Relaxed structures from a DFT study of one impact of a neutral 50 eV Ar atom on bare Si(100), with buckled dimers (p(2×2)); incident along the normal, on a line that passes 1.79 Å from Si at the top and 0.84 Å from Si 1.4 Å below the top

They can include metastable forms, forms that only their symmetry keeps from distorting, and reference structures, such as a clean host or a free molecule. Many lattices were held, and may come from another functional. Learned potentials proposed many of the starting structures, and made any amorphous part.

A slab after an impact (32 H and 144 Si atoms), relaxed in r2SCAN with the first 64 atoms held:
176
Lattice="10.8715 10.8715 0 -10.8715 10.8715 0 0 0 25.9" pbc="T T F"
H -1.903 3.509 2
H 3.515 3.532 2.007
H -0.791 4.62 2
H 4.622 4.638 2.007
H -4.622 6.233 2.007
H 0.791 6.251 2
H -3.515 7.339 2.007
H 1.903 7.362 2
H -7.338 8.945 2
H 3.533 8.945 2
H -1.92 8.968 2.007
H 8.951 8.968 2.007
H -6.227 10.056 2
H -0.814 10.074 2.007
H 4.644 10.056 2
H 10.057 10.074 2.007
H -10.057 11.669 2.007
H -4.644 11.687 2
H 0.814 11.669 2.007
H 6.227 11.687 2
H -8.951 12.775 2.007
H -3.533 12.798 2
H 1.92 12.775 2.007
H 7.338 12.798 2
H -1.903 14.381 2
H 3.515 14.404 2.007
H -0.791 15.492 2
H 4.621 15.51 2.007
H -4.622 17.105 2.007
H 0.791 17.123 2
H -3.515 18.211 2.007
H 1.903 18.234 2
Si 0 0 2.928
Si -2.718 2.718 2.928
Si 2.718 2.718 2.928
Si -5.436 5.436 2.928
Si 0 5.436 2.928
Si 5.436 5.436 2.928
Si -8.154 8.154 2.928
Si -2.718 8.154 2.928
Si 2.718 8.154 2.928
Si 8.154 8.154 2.928
Si -5.436 10.872 2.928
Si 0 10.872 2.928
Si 5.436 10.872 2.928
Si -2.718 13.589 2.928
Si 2.718 13.589 2.928
Si 0 16.307 2.928
Si -1.359 1.359 4.287
Si -4.077 4.077 4.287
Si 1.359 4.077 4.287
Si -6.795 6.795 4.287
Si -1.359 6.795 4.287
Si 4.077 6.795 4.287
Si -9.513 9.513 4.287
Si -4.077 9.513 4.287
Si 1.359 9.513 4.287
Si 6.795 9.513 4.287
Si -6.795 12.231 4.287
Si -1.359 12.231 4.287
Si 4.077 12.231 4.287
Si -4.077 14.948 4.287
Si 1.359 14.948 4.287
Si -1.359 17.666 4.287
Si -0.069 2.783 5.634
Si 2.767 5.382 5.635
Si -2.74 5.457 5.634
Si -5.38 8.099 5.642
Si 0.011 8.133 5.632
Si -8.163 10.876 5.615
Si -2.713 10.862 5.645
Si 2.746 10.857 5.626
Si -5.427 13.577 5.63
Si 0.01 13.58 5.648
Si -2.725 16.313 5.629
Si -0.015 19.04 5.624
Si 5.436 8.153 5.661
Si 8.134 10.88 5.653
Si 5.416 13.622 5.654
Si 2.735 16.298 5.675
Si 1.294 1.37 6.966
Si -1.448 4.099 7.008
Si 1.404 6.769 6.978
Si -6.777 9.481 6.957
Si -1.339 9.474 7.042
Si 4.104 9.545 7.026
Si 9.48 9.481 6.992
Si -4.049 12.244 6.964
Si 1.433 12.229 6.972
Si 6.739 12.236 6.986
Si -6.782 14.895 7.018
Si -1.367 14.96 6.962
Si -4.091 17.633 7.003
Si 1.303 17.656 6.961
Si -4.06 6.77 7.066
Si 4.131 15.003 7.099
Si 0.126 10.826 8.327
Si -5.385 10.881 8.319
Si -2.687 13.597 8.325
Si 8.024 13.631 8.336
Si -0.047 16.321 8.337
Si 2.63 19.008 8.337
Si 2.667 2.701 8.391
Si -0.017 5.391 8.351
Si 2.78 8.138 8.365
Si 8.125 8.126 8.36
Si 5.419 10.926 8.42
Si 10.771 10.885 8.375
Si 2.767 13.574 8.372
Si -5.413 16.236 8.374
Si -2.719 8.081 8.495
Si -8.255 10.76 8.452
Si -5.383 5.518 8.556
Si -0.087 7.932 8.673
Si -1.158 12.311 9.545
Si 1.395 14.995 9.601
Si 1.259 4.016 9.75
Si 4.084 6.719 9.693
Si 6.828 9.553 9.688
Si -3.954 9.665 9.706
Si -6.73 12.224 9.742
Si 9.411 12.323 9.66
Si -1.45 17.6 9.747
Si -6.841 6.972 9.807
Si 1.456 9.476 9.841
Si -4.035 14.892 9.764
Si 1.174 20.299 9.83
Si -4.012 4.098 9.899
Si 4.093 12.297 9.866
Si -1.476 6.545 9.998
Si -2.375 10.923 10.898
Si -0.532 3.102 11.01
Si 2.749 5.307 11.007
Si 5.48 8.122 10.966
Si -7.918 10.562 11.013
Si 0.108 13.624 10.952
Si 2.629 16.384 10.951
Si 8.117 10.974 11.051
Si -5.319 13.502 11.151
Si -2.75 16.252 11.211
Si -0.193 18.905 11.218
Si 0.136 7.967 11.297
Si 2.771 10.896 11.257
Si 5.43 13.666 11.292
Si -2.271 4.815 11.404
Si -6.754 8.576 11.585
Si -4.62 9.377 11.953
Si -4.153 11.771 12.309
Si -1.395 9.387 12.406
Si 9.445 9.623 12.422
Si -1.328 14.766 12.41
Si -6.698 14.948 12.385
Si 1.189 17.458 12.431
Si 6.772 6.887 12.474
Si 4.146 9.409 12.479
Si 1.222 12.193 12.49
Si 4.059 15.288 12.487
Si 1.323 6.283 12.624
Si 7.005 12.427 12.595
Si -3.198 7.892 13.045
Si 0.334 2.278 13.063
Si 3.385 7.272 13.112
Si 6.236 10.304 13.078
Si -8.474 11.593 13.06
Si -2.129 12.597 13.065
Si 1.988 14.335 13.132
Si 2.848 18.724 13.462
Si 5.056 5.829 13.702
Si 7.734 8.661 13.742
Si -10.734 10.835 13.75
Si 2.678 2.952 13.778
Si -0.477 11.131 13.838
Si 0.302 15.753 13.855
Si -6.18 6.304 14.012
Si 0.826 4.258 14.329
Si -8.724 9.918 14.691
